Relaxed structures from a DFT study of an adatom of Bi on free-standing monolayer GaSe

They can include metastable forms and reference structures, such as a clean host or a free molecule. Learned potentials proposed many of the starting structures, and made any amorphous part.

A slab (BiGa72Se72, charge +2, net moment 1 μB), relaxed in r2SCAN+rVV10:
145
Lattice="22.5035 0 0 -11.2517 19.4886 0 0 0 21" pbc="T T F"
Se 14.968 2.184 7.201
Se 18.75 2.201 7.202
Se 16.87 5.441 7.236
Se 1.847 18.397 7.239
Se 5.593 18.389 7.205
Se 9.44 18.369 7.151
Se 0.011 2.169 7.272
Se 3.753 2.164 7.269
Se 7.493 2.163 7.267
Se 11.229 2.166 7.253
Se -1.869 5.418 7.287
Se 1.881 5.415 7.27
Se 5.625 5.413 7.269
Se 9.369 5.417 7.263
Se 13.114 5.431 7.252
Se -3.748 8.665 7.268
Se 0.002 8.661 7.27
Se 3.752 8.661 7.27
Se 7.5 8.661 7.269
Se 11.248 8.668 7.266
Se 14.999 8.67 7.265
Se -5.623 11.909 7.272
Se -1.873 11.909 7.273
Se 1.876 11.908 7.272
Se 5.626 11.904 7.272
Se 9.378 11.907 7.269
Se 13.131 11.908 7.272
Se 3.749 15.149 7.29
Se 7.502 15.146 7.274
Se 11.269 15.141 7.261
Se -7.492 15.152 7.271
Se -3.749 15.156 7.274
Se -0.002 15.154 7.271
Se -9.354 18.399 7.262
Se -5.622 18.403 7.273
Se -1.884 18.403 7.268
Ga 7.543 19.464 8.179
Ga 14.966 0.018 8.328
Ga 16.843 3.269 8.326
Ga 3.767 0.002 8.435
Ga 7.496 0.003 8.436
Ga 11.229 0.006 8.417
Ga 20.627 3.244 8.376
Ga 1.902 3.26 8.431
Ga 5.629 3.254 8.433
Ga 9.356 3.258 8.426
Ga 13.089 3.269 8.388
Ga -3.759 6.51 8.417
Ga 0.024 6.509 8.435
Ga 3.761 6.499 8.434
Ga 7.497 6.498 8.432
Ga 11.233 6.508 8.425
Ga 14.985 6.512 8.414
Ga -5.628 9.749 8.431
Ga -1.871 9.747 8.433
Ga 1.88 9.741 8.433
Ga 5.628 9.733 8.434
Ga 9.373 9.738 8.433
Ga 13.121 9.746 8.433
Ga -7.497 12.989 8.437
Ga -3.749 12.991 8.437
Ga 0 12.987 8.435
Ga 3.75 12.965 8.438
Ga 7.504 12.962 8.432
Ga 11.257 12.976 8.434
Ga -9.36 16.23 8.426
Ga -5.621 16.238 8.438
Ga -1.881 16.239 8.434
Ga 1.859 16.239 8.421
Ga 5.629 16.241 8.38
Ga 9.399 16.23 8.383
Ga -11.231 19.474 8.383
Ga 7.651 19.401 10.58
Ga 14.849 0.089 10.756
Ga -1.689 3.336 10.825
Ga 13.039 3.298 10.826
Ga 16.723 3.335 10.754
Ga -3.754 6.506 10.847
Ga 14.974 6.52 10.85
Ga 5.643 16.032 10.829
Ga 9.403 16.197 10.821
Ga -11.201 19.486 10.82
Ga 3.77 0.002 10.867
Ga 7.496 0.004 10.869
Ga 11.217 0.012 10.853
Ga 1.932 3.268 10.865
Ga 5.634 3.254 10.868
Ga 9.35 3.26 10.859
Ga 0.038 6.521 10.868
Ga 3.766 6.501 10.868
Ga 7.498 6.498 10.865
Ga 11.227 6.512 10.858
Ga -5.627 9.747 10.864
Ga -1.872 9.746 10.866
Ga 1.882 9.74 10.867
Ga 5.629 9.728 10.868
Ga 9.375 9.732 10.867
Ga 13.121 9.746 10.867
Ga 3.747 12.946 10.871
Ga 7.512 12.932 10.866
Ga -7.496 12.988 10.87
Ga -3.749 12.991 10.869
Ga 0 12.987 10.868
Ga 11.259 12.974 10.866
Ga -9.359 16.23 10.857
Ga -5.62 16.238 10.872
Ga -1.879 16.239 10.867
Ga 1.865 16.237 10.851
Se 18.703 2.117 11.789
Se 5.643 18.471 11.79
Se 0.034 2.15 12.024
Se 3.763 2.163 12.04
Se 7.498 2.166 12.035
Se 11.234 2.172 12.02
Se 14.957 2.191 11.984
Se -1.869 5.42 12.028
Se 1.886 5.416 12.039
Se 5.629 5.414 12.035
Se 9.372 5.416 12.03
Se 13.112 5.425 12.018
Se 16.867 5.403 12.009
Se -3.75 8.649 12.026
Se 0.002 8.665 12.039
Se 3.752 8.66 12.035
Se 7.502 8.658 12.035
Se 11.25 8.663 12.034
Se 15.002 8.66 12.029
Se -5.622 11.904 12.034
Se -1.873 11.907 12.033
Se 1.872 11.904 12.04
Se 5.629 11.898 12.04
Se 9.385 11.899 12.04
Se 13.13 11.908 12.036
Se 3.747 15.147 12.032
Se 7.533 15.134 12.026
Se -7.5 15.156 12.035
Se -3.745 15.156 12.036
Se 0.01 15.162 12.029
Se 11.253 15.159 12.018
Se -9.377 18.404 12.018
Se -5.624 18.403 12.038
Se -1.875 18.407 12.032
Se 1.879 18.419 12.012
Se 9.371 18.409 11.964
Bi 17.811 0.543 13.849

A slab (BiGa72Se72, net moment 3 μB), relaxed in r2SCAN+rVV10:
145
Lattice="22.5035 0 0 -11.2517 19.4886 0 0 0 21" pbc="T T F"
Se 3.751 2.17 6.549
Se 18.755 2.17 6.549
Se 9.375 11.91 6.55
Se 13.132 11.91 6.549
Se -5.621 18.404 6.549
Se 5.626 18.404 6.55
Se 0.002 2.164 6.558
Se 7.503 2.166 6.551
Se 11.254 2.166 6.552
Se 15.005 2.166 6.553
Se -1.873 5.414 6.555
Se 1.876 5.414 6.555
Se 5.627 5.415 6.552
Se 9.378 5.415 6.552
Se 13.129 5.415 6.552
Se 16.88 5.415 6.553
Se -3.748 8.663 6.555
Se 0.002 8.662 6.555
Se 3.752 8.663 6.554
Se 7.502 8.663 6.553
Se 11.254 8.663 6.553
Se 15.005 8.663 6.553
Se -5.624 11.912 6.555
Se -1.874 11.911 6.555
Se 1.877 11.911 6.555
Se 5.628 11.911 6.556
Se -7.501 15.16 6.558
Se -3.749 15.158 6.555
Se 0.002 15.158 6.554
Se 3.753 15.158 6.556
Se 7.504 15.16 6.557
Se 11.254 15.16 6.559
Se -9.376 18.406 6.556
Se -1.873 18.406 6.552
Se 1.877 18.406 6.553
Se 9.379 18.406 6.559
Ga 0.003 0 7.719
Ga 3.757 0.003 7.705
Ga 7.503 0.001 7.711
Ga 11.253 0.001 7.712
Ga 15.004 0 7.712
Ga 18.75 0.004 7.707
Ga -1.874 3.248 7.715
Ga 1.877 3.249 7.715
Ga 5.628 3.249 7.711
Ga 9.378 3.249 7.711
Ga 13.129 3.249 7.712
Ga 16.88 3.249 7.712
Ga -3.749 6.497 7.714
Ga 0.002 6.497 7.715
Ga 3.752 6.497 7.714
Ga 7.503 6.497 7.712
Ga 11.254 6.497 7.712
Ga 15.004 6.497 7.713
Ga -5.624 9.745 7.714
Ga -1.873 9.745 7.715
Ga 1.877 9.745 7.715
Ga 5.628 9.745 7.714
Ga 9.378 9.746 7.712
Ga 13.129 9.746 7.712
Ga -7.5 12.993 7.715
Ga -3.748 12.993 7.715
Ga 0.002 12.993 7.715
Ga 3.752 12.993 7.715
Ga 7.503 12.994 7.715
Ga 11.254 12.988 7.707
Ga -9.375 16.243 7.719
Ga -5.624 16.242 7.715
Ga -1.873 16.241 7.714
Ga 1.877 16.242 7.714
Ga 5.628 16.242 7.715
Ga 9.378 16.241 7.719
Ga 3.758 0.004 10.135
Ga 7.503 0.001 10.143
Ga 11.253 0.001 10.143
Ga 15.004 0.001 10.143
Ga 18.749 0.005 10.138
Ga -1.874 3.248 10.147
Ga 1.878 3.248 10.147
Ga 5.628 3.249 10.143
Ga 9.379 3.249 10.143
Ga 13.129 3.249 10.143
Ga 16.88 3.25 10.143
Ga -3.749 6.497 10.146
Ga 0.002 6.497 10.147
Ga 3.752 6.497 10.145
Ga 7.503 6.497 10.143
Ga 11.254 6.497 10.143
Ga 15.004 6.497 10.144
Ga -5.624 9.745 10.146
Ga -1.874 9.745 10.146
Ga 1.877 9.745 10.146
Ga 5.628 9.745 10.145
Ga 9.378 9.745 10.144
Ga 13.129 9.745 10.143
Ga -7.501 12.993 10.147
Ga -3.749 12.993 10.147
Ga 0.002 12.993 10.146
Ga 3.752 12.993 10.147
Ga 7.504 12.994 10.147
Ga 11.254 12.986 10.138
Ga -5.624 16.242 10.147
Ga -1.873 16.241 10.145
Ga 1.877 16.242 10.145
Ga 5.628 16.242 10.147
Ga 0.002 0.002 10.151
Ga -9.373 16.241 10.151
Ga 9.376 16.24 10.151
Se 0.002 2.167 11.31
Se 3.754 2.166 11.303
Se 7.504 2.167 11.302
Se 11.254 2.167 11.303
Se 15.004 2.167 11.302
Se 18.753 2.166 11.305
Se -1.874 5.414 11.306
Se 1.878 5.414 11.306
Se 5.628 5.414 11.303
Se 9.379 5.414 11.303
Se 13.129 5.414 11.303
Se 16.879 5.414 11.304
Se -3.749 8.662 11.305
Se 0.002 8.662 11.306
Se 3.753 8.662 11.305
Se 7.503 8.662 11.304
Se 11.254 8.662 11.302
Se 15.004 8.662 11.304
Se -5.625 11.911 11.306
Se -1.874 11.911 11.306
Se 1.877 11.911 11.306
Se 5.628 11.91 11.306
Se 9.379 11.909 11.304
Se 13.128 11.909 11.305
Se -7.499 15.159 11.31
Se -3.748 15.159 11.306
Se 0.002 15.159 11.305
Se 3.752 15.159 11.306
Se 7.502 15.158 11.311
Se 11.254 15.15 11.305
Se -9.367 18.411 11.307
Se -5.623 18.409 11.303
Se -1.873 18.407 11.303
Se 1.877 18.408 11.304
Se 5.627 18.408 11.304
Se 9.371 18.411 11.305
Bi 11.281 17.34 14.451

A slab (BiGa72Se72, charge +1, net moment 2 μB), relaxed in r2SCAN+rVV10:
145
Lattice="22.5035 0 0 -11.2517 19.4886 0 0 0 21" pbc="T T F"
Se 0.007 2.187 6.917
Se 3.755 2.168 6.95
Se 7.503 2.166 6.945
Se 11.25 2.166 6.944
Se 14.998 2.168 6.947
Se 18.747 2.187 6.916
Se -1.875 5.419 6.946
Se 1.879 5.419 6.945
Se 5.628 5.415 6.945
Se 9.376 5.413 6.945
Se 13.125 5.415 6.944
Se 16.874 5.42 6.944
Se -3.75 8.664 6.946
Se 0 8.663 6.946
Se 3.75 8.662 6.946
Se 7.501 8.659 6.945
Se 11.252 8.659 6.945
Se 15.003 8.662 6.946
Se -5.624 11.909 6.947
Se -1.875 11.91 6.947
Se 1.874 11.908 6.947
Se 5.623 11.903 6.945
Se 9.377 11.904 6.949
Se 13.131 11.904 6.945
Se 7.486 15.142 6.916
Se 11.268 15.142 6.917
Se -7.496 15.155 6.948
Se -3.749 15.157 6.947
Se -0.002 15.157 6.946
Se 3.745 15.154 6.947
Se -9.354 18.4 6.918
Se -5.619 18.406 6.946
Se -1.875 18.405 6.946
Se 1.868 18.406 6.944
Se 5.604 18.4 6.916
Se 9.377 18.406 6.967
Ga 0.036 0.021 8.034
Ga 18.718 0.02 8.033
Ga 9.377 16.199 8.033
Ga 3.766 0.002 8.1
Ga 7.508 0.004 8.108
Ga 11.246 0.004 8.106
Ga 14.988 0.002 8.097
Ga -1.875 3.253 8.085
Ga 1.884 3.259 8.099
Ga 5.636 3.254 8.107
Ga 9.377 3.251 8.107
Ga 13.117 3.254 8.105
Ga 16.868 3.26 8.097
Ga -3.755 6.503 8.105
Ga 0.004 6.503 8.105
Ga 3.758 6.5 8.107
Ga 7.504 6.495 8.107
Ga 11.25 6.495 8.106
Ga 14.996 6.499 8.106
Ga -5.626 9.744 8.108
Ga -1.875 9.746 8.108
Ga 1.876 9.744 8.108
Ga 5.627 9.737 8.107
Ga 9.377 9.733 8.106
Ga 13.127 9.737 8.107
Ga -7.497 12.985 8.106
Ga -3.749 12.991 8.109
Ga -0.001 12.992 8.108
Ga 3.747 12.985 8.105
Ga 7.496 12.979 8.098
Ga 11.257 12.979 8.098
Ga -9.372 16.237 8.086
Ga -5.618 16.241 8.107
Ga -1.875 16.241 8.108
Ga 1.868 16.241 8.105
Ga 5.621 16.238 8.085
Ga 3.784 0.008 10.536
Ga 7.51 0.005 10.54
Ga 11.243 0.005 10.538
Ga 14.969 0.009 10.533
Ga 0.163 0.094 10.459
Ga 18.59 0.094 10.458
Ga -1.875 3.257 10.518
Ga 1.899 3.273 10.535
Ga 5.64 3.256 10.539
Ga 9.377 3.251 10.539
Ga 13.113 3.256 10.537
Ga 16.853 3.273 10.533
Ga -3.754 6.503 10.536
Ga 0.004 6.503 10.537
Ga 3.76 6.501 10.54
Ga 7.504 6.494 10.539
Ga 11.249 6.494 10.539
Ga 14.994 6.501 10.538
Ga -5.626 9.744 10.54
Ga -1.875 9.746 10.54
Ga 1.876 9.744 10.54
Ga 5.626 9.734 10.539
Ga 9.377 9.728 10.538
Ga 13.127 9.734 10.539
Ga -7.497 12.985 10.538
Ga -3.749 12.991 10.54
Ga -0.001 12.992 10.54
Ga 3.747 12.985 10.537
Ga 7.492 12.959 10.534
Ga 11.261 12.959 10.534
Ga 9.377 16.052 10.458
Ga -9.368 16.236 10.52
Ga -5.618 16.241 10.538
Ga -1.875 16.241 10.541
Ga 1.868 16.241 10.536
Ga 5.618 16.236 10.518
Se 9.377 18.406 11.383
Se 0.005 2.175 11.699
Se 3.756 2.169 11.698
Se 7.504 2.167 11.704
Se 11.25 2.167 11.703
Se 14.997 2.169 11.696
Se 18.748 2.176 11.698
Se -1.875 5.406 11.691
Se 1.879 5.42 11.703
Se 5.629 5.415 11.704
Se 9.377 5.413 11.703
Se 13.125 5.415 11.703
Se 16.874 5.42 11.702
Se -3.75 8.661 11.702
Se 0 8.661 11.703
Se 3.751 8.662 11.704
Se 7.501 8.659 11.704
Se 11.252 8.659 11.704
Se 15.003 8.661 11.704
Se -5.626 11.91 11.703
Se -1.875 11.909 11.703
Se 1.876 11.91 11.703
Se 5.622 11.903 11.703
Se 9.376 11.903 11.697
Se 13.131 11.903 11.703
Se 7.495 15.149 11.698
Se 11.258 15.148 11.699
Se -7.507 15.161 11.693
Se -3.751 15.157 11.703
Se 0.001 15.157 11.703
Se 3.757 15.161 11.691
Se -9.366 18.405 11.7
Se -5.618 18.406 11.704
Se -1.875 18.406 11.704
Se 1.868 18.406 11.702
Se 5.615 18.405 11.698
Bi 9.39 18.401 14.084

A slab (BiGa72Se72, charge +2, net moment 1 μB), relaxed in HSE06:
145
Lattice="22.6561 0 0 -11.328 19.6207 0 0 0 21" pbc="T T F"
Se 15.069 2.2 7.205
Se 18.877 2.219 7.217
Se 16.986 5.479 7.243
Se 1.86 18.521 7.244
Se 5.629 18.514 7.217
Se 9.503 18.494 7.151
Se 0.01 2.188 7.276
Se 3.777 2.182 7.265
Se 7.542 2.18 7.261
Se 11.306 2.183 7.253
Se -1.88 5.457 7.298
Se 1.892 5.456 7.278
Se 5.66 5.453 7.268
Se 9.43 5.456 7.258
Se 13.203 5.468 7.253
Se -3.771 8.723 7.277
Se 0.003 8.721 7.283
Se 3.775 8.721 7.279
Se 7.547 8.722 7.268
Se 11.323 8.728 7.261
Se 15.102 8.729 7.265
Se -5.659 11.988 7.271
Se -1.883 11.987 7.281
Se 1.889 11.987 7.284
Se 5.661 11.984 7.278
Se 9.438 11.988 7.266
Se 13.219 11.988 7.265
Se 3.774 15.25 7.298
Se 7.55 15.248 7.277
Se 11.342 15.244 7.257
Se -7.542 15.254 7.261
Se -3.772 15.256 7.27
Se 0 15.254 7.276
Se -9.419 18.526 7.256
Se -5.661 18.528 7.264
Se -1.897 18.527 7.265
Ga 7.595 19.595 8.173
Ga 15.063 0.022 8.328
Ga 16.952 3.295 8.327
Ga 3.794 0.004 8.419
Ga 7.546 0.004 8.421
Ga 11.301 0.008 8.409
Ga -1.885 3.269 8.38
Ga 1.917 3.284 8.427
Ga 5.666 3.277 8.422
Ga 9.417 3.282 8.413
Ga 13.176 3.293 8.385
Ga 3.787 6.545 8.433
Ga 7.546 6.543 8.422
Ga -3.782 6.556 8.422
Ga 0.025 6.555 8.442
Ga 11.306 6.554 8.413
Ga 15.084 6.559 8.41
Ga -5.666 9.815 8.426
Ga -1.883 9.813 8.437
Ga 1.893 9.807 8.439
Ga 5.665 9.799 8.433
Ga 9.435 9.804 8.422
Ga 13.209 9.813 8.421
Ga 7.554 13.048 8.428
Ga -7.547 13.076 8.422
Ga -3.775 13.079 8.43
Ga -0.001 13.075 8.438
Ga 3.776 13.051 8.442
Ga 11.333 13.063 8.42
Ga -9.422 16.34 8.41
Ga -5.658 16.348 8.422
Ga -1.894 16.349 8.426
Ga 1.871 16.348 8.422
Ga 5.666 16.349 8.382
Ga 9.462 16.339 8.376
Ga -11.307 19.607 8.375
Ga 7.706 19.527 10.598
Ga 14.943 0.097 10.78
Ga 13.124 3.322 10.848
Ga 16.824 3.362 10.78
Ga 9.469 16.306 10.839
Ga -11.276 19.618 10.838
Ga 3.797 0.003 10.876
Ga 7.545 0.005 10.878
Ga 11.288 0.013 10.869
Ga 1.952 3.292 10.886
Ga 5.674 3.278 10.88
Ga 9.409 3.285 10.871
Ga -1.685 3.366 10.855
Ga 3.793 6.546 10.891
Ga 7.547 6.543 10.88
Ga -3.78 6.552 10.876
Ga 0.042 6.569 10.9
Ga 11.299 6.559 10.871
Ga 15.072 6.568 10.87
Ga -5.666 9.814 10.883
Ga -1.885 9.813 10.895
Ga 1.896 9.806 10.898
Ga 5.667 9.792 10.892
Ga 9.438 9.797 10.881
Ga 13.208 9.813 10.879
Ga 3.772 13.03 10.901
Ga 7.565 13.014 10.887
Ga -7.547 13.076 10.88
Ga -3.775 13.08 10.887
Ga -0.001 13.076 10.895
Ga 11.335 13.06 10.876
Ga 5.682 16.129 10.856
Ga -9.421 16.339 10.865
Ga -5.658 16.348 10.88
Ga -1.893 16.35 10.883
Ga 1.876 16.347 10.876
Se 18.823 2.124 11.808
Se 5.684 18.608 11.816
Se 0.043 2.162 12.043
Se 3.794 2.175 12.048
Se 7.549 2.181 12.04
Se 11.304 2.189 12.029
Se 15.052 2.209 12.009
Se 5.669 5.449 12.046
Se 16.977 5.443 12.027
Se 9.433 5.454 12.037
Se 13.195 5.466 12.029
Se -3.779 8.71 12.044
Se 7.555 8.716 12.046
Se 11.325 8.722 12.04
Se 15.1 8.723 12.04
Se -5.663 11.988 12.042
Se 9.453 11.976 12.049
Se 13.219 11.99 12.04
Se 7.589 15.232 12.043
Se -7.55 15.259 12.036
Se -3.773 15.261 12.042
Se 0.007 15.268 12.045
Se 11.333 15.259 12.023
Se -9.437 18.527 12.022
Se -5.662 18.528 12.039
Se -1.892 18.533 12.039
Se 1.886 18.547 12.026
Se 9.436 18.533 11.981
Se -1.88 5.46 12.054
Se 1.904 5.452 12.059
Se 0.003 8.726 12.064
Se 3.78 8.718 12.055
Se -1.888 11.99 12.05
Se 1.884 11.985 12.063
Se 5.67 11.976 12.059
Se 3.771 15.249 12.055
Bi 17.94 0.549 13.849

A slab (BiGa72Se72, charge +1, net moment 2 μB), relaxed in HSE06:
145
Lattice="22.6561 0 0 -11.328 19.6207 0 0 0 21" pbc="T T F"
Se 0.006 2.199 6.891
Se 3.781 2.183 6.914
Se 7.555 2.181 6.911
Se 11.327 2.181 6.911
Se 15.1 2.183 6.914
Se 18.875 2.199 6.89
Se 9.441 5.45 6.911
Se -1.887 5.455 6.913
Se 1.892 5.455 6.911
Se 5.666 5.451 6.911
Se 13.215 5.451 6.911
Se 16.989 5.455 6.912
Se -3.776 8.721 6.912
Se 0.001 8.721 6.912
Se 3.776 8.72 6.912
Se 7.552 8.718 6.911
Se 11.329 8.718 6.911
Se 15.105 8.72 6.912
Se -5.662 11.989 6.912
Se -1.887 11.99 6.913
Se 1.887 11.989 6.912
Se 5.662 11.985 6.911
Se 9.44 11.985 6.914
Se 13.219 11.985 6.911
Se 7.539 15.246 6.892
Se 11.342 15.246 6.891
Se -7.547 15.258 6.912
Se -3.774 15.26 6.912
Se -0.001 15.26 6.912
Se 3.772 15.258 6.913
Se -9.42 18.526 6.89
Se -5.657 18.531 6.911
Se -1.887 18.53 6.911
Se 1.882 18.531 6.911
Se 5.645 18.526 6.89
Se 9.441 18.531 6.936
Ga 0.033 0.018 8.003
Ga 18.849 0.018 8.002
Ga -1.888 3.277 8.048
Ga -9.433 16.347 8.048
Ga 5.658 16.347 8.048
Ga 9.441 16.315 8.004
Ga 3.792 0.003 8.059
Ga 7.559 0.004 8.065
Ga 11.322 0.004 8.066
Ga 15.089 0.003 8.059
Ga 1.899 3.281 8.059
Ga 5.675 3.276 8.065
Ga 9.44 3.273 8.066
Ga 13.206 3.276 8.066
Ga 16.982 3.281 8.059
Ga -3.78 6.546 8.065
Ga 0.005 6.546 8.065
Ga 3.783 6.543 8.066
Ga 7.555 6.539 8.066
Ga 11.326 6.539 8.066
Ga 15.098 6.543 8.066
Ga -5.664 9.81 8.067
Ga -1.887 9.812 8.067
Ga 1.889 9.81 8.067
Ga 5.665 9.803 8.066
Ga 9.441 9.799 8.065
Ga 13.216 9.803 8.066
Ga -7.548 13.074 8.064
Ga -3.774 13.079 8.066
Ga -0.001 13.079 8.066
Ga 3.773 13.073 8.065
Ga 7.548 13.065 8.06
Ga 11.333 13.065 8.059
Ga -5.656 16.351 8.064
Ga -1.887 16.351 8.066
Ga 1.881 16.351 8.064
Ga 3.813 0.01 10.519
Ga 7.562 0.005 10.522
Ga 11.319 0.005 10.522
Ga 15.068 0.01 10.519
Ga 0.16 0.091 10.454
Ga 18.722 0.091 10.453
Ga -1.887 3.282 10.505
Ga 1.916 3.296 10.519
Ga 5.679 3.278 10.522
Ga 9.441 3.273 10.523
Ga 13.202 3.278 10.522
Ga 16.965 3.296 10.519
Ga -3.78 6.547 10.521
Ga 0.005 6.547 10.521
Ga 3.786 6.546 10.523
Ga 7.556 6.538 10.523
Ga 11.325 6.538 10.523
Ga 15.095 6.546 10.523
Ga -5.664 9.81 10.524
Ga -1.887 9.812 10.523
Ga 1.889 9.81 10.524
Ga 5.665 9.799 10.523
Ga 9.441 9.793 10.522
Ga 13.217 9.799 10.523
Ga 7.544 13.043 10.52
Ga 11.337 13.043 10.519
Ga -7.548 13.073 10.52
Ga -3.774 13.079 10.523
Ga -0.001 13.079 10.523
Ga 3.773 13.073 10.521
Ga 9.441 16.167 10.455
Ga -9.429 16.344 10.505
Ga 5.654 16.344 10.505
Ga -5.655 16.35 10.52
Ga -1.887 16.351 10.523
Ga 1.88 16.35 10.521
Se 9.44 18.531 11.409
Se 0.008 2.194 11.677
Se 3.784 2.184 11.676
Se 7.555 2.181 11.681
Se 11.326 2.181 11.681
Se 15.097 2.184 11.676
Se 18.873 2.193 11.677
Se -1.887 5.445 11.67
Se 9.441 5.45 11.68
Se 1.893 5.458 11.68
Se 5.667 5.452 11.681
Se 13.214 5.452 11.681
Se 16.988 5.458 11.681
Se -3.775 8.72 11.679
Se 0 8.72 11.679
Se 3.777 8.72 11.681
Se 7.552 8.717 11.681
Se 11.329 8.717 11.681
Se 15.105 8.72 11.681
Se -5.663 11.991 11.679
Se -1.887 11.99 11.679
Se 1.888 11.991 11.679
Se 5.66 11.982 11.681
Se 9.441 11.982 11.677
Se 13.221 11.982 11.68
Se 7.544 15.247 11.678
Se 11.337 15.247 11.677
Se -7.556 15.263 11.67
Se -3.776 15.26 11.679
Se 0.001 15.26 11.679
Se 3.781 15.262 11.67
Se -9.424 18.529 11.677
Se -5.655 18.53 11.68
Se -1.887 18.53 11.681
Se 1.88 18.53 11.68
Se 5.649 18.529 11.677
Bi 9.438 18.538 14.11

A slab (BiGa72Se72, charge -1, net moment 2 μB), relaxed in r2SCAN+rVV10:
145
Lattice="22.5035 0 0 -11.2517 19.4886 0 0 0 21" pbc="T T F"
Se 3.733 2.228 6.683
Se -5.581 18.359 6.682
Se 7.495 2.162 6.753
Se 11.257 2.165 6.763
Se 15.012 2.165 6.781
Se 18.765 2.172 6.784
Se -1.869 5.406 6.799
Se 1.868 5.417 6.787
Se 5.63 5.43 6.763
Se 9.379 5.418 6.763
Se 13.133 5.417 6.774
Se 16.885 5.414 6.788
Se -3.747 8.663 6.796
Se 0 8.665 6.79
Se 3.752 8.67 6.781
Se 7.507 8.675 6.773
Se 11.256 8.67 6.781
Se 15.007 8.667 6.788
Se -5.629 11.919 6.799
Se -1.873 11.908 6.79
Se 1.88 11.913 6.789
Se 5.636 11.92 6.793
Se 9.379 11.925 6.783
Se 13.139 11.916 6.784
Se -3.751 15.149 6.787
Se 0.008 15.154 6.781
Se 3.765 15.161 6.793
Se 7.526 15.172 6.825
Se -9.33 18.433 6.839
Se -1.859 18.402 6.763
Se 1.89 18.404 6.774
Se 5.641 18.4 6.784
Se 0.004 2.134 6.853
Se -7.526 15.177 6.853
Se 11.276 15.189 6.866
Se 9.416 18.411 6.866
Ga 3.881 0.075 7.94
Ga 1.9 3.243 7.947
Ga 5.598 3.237 7.9
Ga 9.367 3.243 7.913
Ga 13.127 3.247 7.929
Ga 16.889 3.244 7.944
Ga 3.754 6.496 7.932
Ga 7.501 6.502 7.926
Ga 11.251 6.497 7.929
Ga 15.006 6.498 7.941
Ga 1.878 9.746 7.947
Ga 5.631 9.748 7.94
Ga 9.379 9.759 7.938
Ga 13.129 9.756 7.944
Ga 0.003 12.994 7.947
Ga -1.874 16.243 7.932
Ga 1.882 16.243 7.94
Ga -5.618 16.265 7.947
Ga -3.774 19.47 7.9
Ga 0.005 19.486 7.926
Ga 3.764 19.484 7.938
Ga 18.758 0.011 7.963
Ga -1.871 3.241 7.972
Ga -3.743 6.494 7.952
Ga 0.005 6.498 7.953
Ga -1.87 9.747 7.953
Ga -5.624 9.752 7.952
Ga -7.505 13 7.972
Ga -3.746 12.996 7.954
Ga 3.757 12.996 7.951
Ga 7.512 12.999 7.962
Ga 11.264 12.991 7.963
Ga 5.637 16.246 7.962
Ga 9.392 16.25 8.023
Ga -9.364 16.309 8.051
Ga -11.186 19.465 8.051
Ga 5.589 3.211 10.333
Ga 9.364 3.241 10.343
Ga -3.801 19.475 10.333
Ga 1.901 3.23 10.383
Ga 13.122 3.246 10.36
Ga 16.886 3.242 10.376
Ga 20.631 3.237 10.402
Ga -3.745 6.493 10.383
Ga 0.005 6.492 10.384
Ga 3.756 6.489 10.364
Ga 7.494 6.492 10.357
Ga 11.247 6.493 10.36
Ga 15.003 6.496 10.372
Ga -1.871 9.747 10.384
Ga 1.878 9.742 10.378
Ga 5.628 9.741 10.372
Ga 9.372 9.748 10.369
Ga -5.626 9.75 10.383
Ga 13.126 9.754 10.376
Ga -3.752 12.998 10.384
Ga -0.001 12.995 10.378
Ga 3.751 12.993 10.382
Ga 7.503 12.992 10.394
Ga 11.245 12.994 10.391
Ga 14.994 13 10.402
Ga -1.879 16.248 10.364
Ga 1.874 16.244 10.372
Ga 5.626 16.243 10.394
Ga -5.628 16.271 10.383
Ga -7.608 19.428 10.371
Ga -0.007 19.484 10.357
Ga 3.751 19.483 10.369
Ga 7.5 19.481 10.391
Ga 9.379 16.242 10.457
Ga -9.396 16.288 10.495
Ga -11.22 19.448 10.495
Se 3.759 2.153 11.535
Se 7.489 2.159 11.485
Se 11.243 2.167 11.51
Se 14.996 2.166 11.522
Se -1.874 5.415 11.548
Se 1.884 5.414 11.53
Se 5.629 5.398 11.501
Se 9.374 5.405 11.51
Se 13.122 5.411 11.521
Se 16.875 5.413 11.533
Se -3.749 8.662 11.538
Se 0.004 8.663 11.541
Se 3.754 8.657 11.528
Se 7.502 8.654 11.525
Se 11.249 8.656 11.522
Se 15.001 8.66 11.533
Se -5.624 11.909 11.548
Se -1.872 11.912 11.541
Se 1.873 11.909 11.536
Se 5.622 11.902 11.539
Se 9.37 11.892 11.546
Se -3.746 15.165 11.53
Se -0.002 15.163 11.528
Se 3.742 15.158 11.539
Se -5.633 18.42 11.534
Se -1.887 18.417 11.501
Se 1.869 18.41 11.525
Se 5.608 18.409 11.546
Se 0.011 2.179 11.561
Se 18.744 2.167 11.553
Se 13.124 11.901 11.553
Se 7.482 15.146 11.572
Se 11.237 15.124 11.612
Se -7.484 15.16 11.561
Se 9.34 18.41 11.612
Se -9.46 18.357 11.808
Bi 11.303 17.351 14.318
